Relaxed surfaces of PdGeSb (P21/c)

Miller indices refer to the conventional cell with roughly a = 6.6 Å, b = 6.5 Å, c = 6.6 Å, beta = 119.5°. A slab's termination, or an adsorbate's site, needn't be the most stable one. Unless it was free, the lattice is the bulk crystal's, which may come from another functional.

A (100) slab (8 Ge, 8 Pd and 8 Sb atoms), relaxed in RPBE:
24
Lattice="6.5975 0 0 0 6.7211 0 0 0 24.0292" pbc="T T F"
Sb 0.906 3.057 7.143
Sb 2.393 6.417 7.143
Pd 6.522 0.635 7.877
Pd 3.374 3.995 7.877
Ge 4.141 1.576 8.169
Ge 5.755 4.936 8.169
Ge 0.898 1.822 9.891
Ge 2.4 5.183 9.891
Pd 3.222 2.723 10.415
Pd 0.077 6.084 10.415
Sb 4.176 0.234 11.055
Sb 5.72 3.594 11.055
Sb 2.421 3.131 12.974
Sb 0.877 6.492 12.974
Pd 3.375 0.642 13.614
Pd 6.521 4.003 13.614
Ge 5.699 1.543 14.138
Ge 4.197 4.904 14.138
Ge 2.456 1.789 15.861
Ge 0.842 5.15 15.861
Pd 0.076 2.731 16.152
Pd 3.223 6.091 16.152
Sb 5.692 0.309 16.886
Sb 4.204 3.669 16.886

A (100) slab with H added as an adsorbate (8 Ge, 1 H, 8 Pd and 8 Sb atoms), relaxed in RPBE with the first 14 atoms held:
25
Lattice="6.5975 0 0 0 6.7211 0 0 0 24.0292" pbc="T T F"
Sb 0.906 3.057 5.893
Sb 2.393 6.417 5.893
Pd 6.522 0.635 6.627
Pd 3.374 3.995 6.627
Ge 4.141 1.576 6.919
Ge 5.755 4.936 6.919
Ge 0.898 1.822 8.641
Ge 2.4 5.183 8.641
Pd 3.222 2.723 9.165
Pd 0.077 6.084 9.165
Sb 4.176 0.234 9.805
Sb 5.72 3.594 9.805
Sb 2.421 3.131 11.724
Sb 0.877 6.492 11.724
Pd 3.379 0.629 12.372
Pd 6.542 4.017 12.376
Ge 5.693 1.572 12.861
Ge 4.22 4.893 12.893
Ge 2.371 1.693 14.594
Ge 0.802 5.148 14.696
Pd 3.208 6.024 14.908
Pd 6.584 2.685 14.957
Sb 4.065 3.57 15.648
Sb 5.605 0.264 15.713
H 0.599 3.863 16.043

A (100) slab with H added as an adsorbate (8 Ge, 1 H, 8 Pd and 8 Sb atoms), relaxed in RPBE with the first 14 atoms held:
25
Lattice="6.5975 0 0 0 6.7211 0 0 0 24.0292" pbc="T T F"
Sb 0.906 3.057 5.893
Sb 2.393 6.417 5.893
Pd 6.522 0.635 6.627
Pd 3.374 3.995 6.627
Ge 4.141 1.576 6.919
Ge 5.755 4.936 6.919
Ge 0.898 1.822 8.641
Ge 2.4 5.183 8.641
Pd 3.222 2.723 9.165
Pd 0.077 6.084 9.165
Sb 4.176 0.234 9.805
Sb 5.72 3.594 9.805
Sb 2.421 3.131 11.724
Sb 0.877 6.492 11.724
Pd 3.372 0.637 12.391
Pd 6.538 4.035 12.372
Ge 5.679 1.663 12.731
Ge 4.194 4.914 12.852
Ge 2.493 1.662 14.644
Ge 1.019 4.955 14.629
Pd 0.102 2.572 14.87
Pd 3.315 5.97 14.958
Sb 5.825 0.117 15.612
Sb 4.264 3.53 15.626
H 6.186 0.078 17.31

A (100) slab with CO added as an adsorbate (1 C, 8 Ge, 1 O, 8 Pd and 8 Sb atoms), relaxed in RPBE with the first 14 atoms held:
26
Lattice="6.5975 0 0 0 6.7211 0 0 0 24.0292" pbc="T T F"
Sb 0.906 3.057 5.893
Sb 2.393 6.417 5.893
Pd 6.522 0.635 6.627
Pd 3.374 3.995 6.627
Ge 4.141 1.576 6.919
Ge 5.755 4.936 6.919
Ge 0.898 1.822 8.641
Ge 2.4 5.183 8.641
Pd 3.222 2.723 9.165
Pd 0.077 6.084 9.165
Sb 4.176 0.234 9.805
Sb 5.72 3.594 9.805
Sb 2.421 3.131 11.724
Sb 0.877 6.492 11.724
Pd 3.374 0.616 12.433
Pd 6.51 3.999 12.359
Ge 5.704 1.535 12.883
Ge 4.187 4.895 12.988
Ge 2.548 1.891 14.514
Ge 0.892 5.113 14.52
Pd 0.17 2.709 14.874
Pd 3.283 6.128 15.096
Sb 5.902 0.285 15.64
Sb 4.355 3.604 15.674
C 2.796 6.502 16.966
O 2.612 6.614 18.098
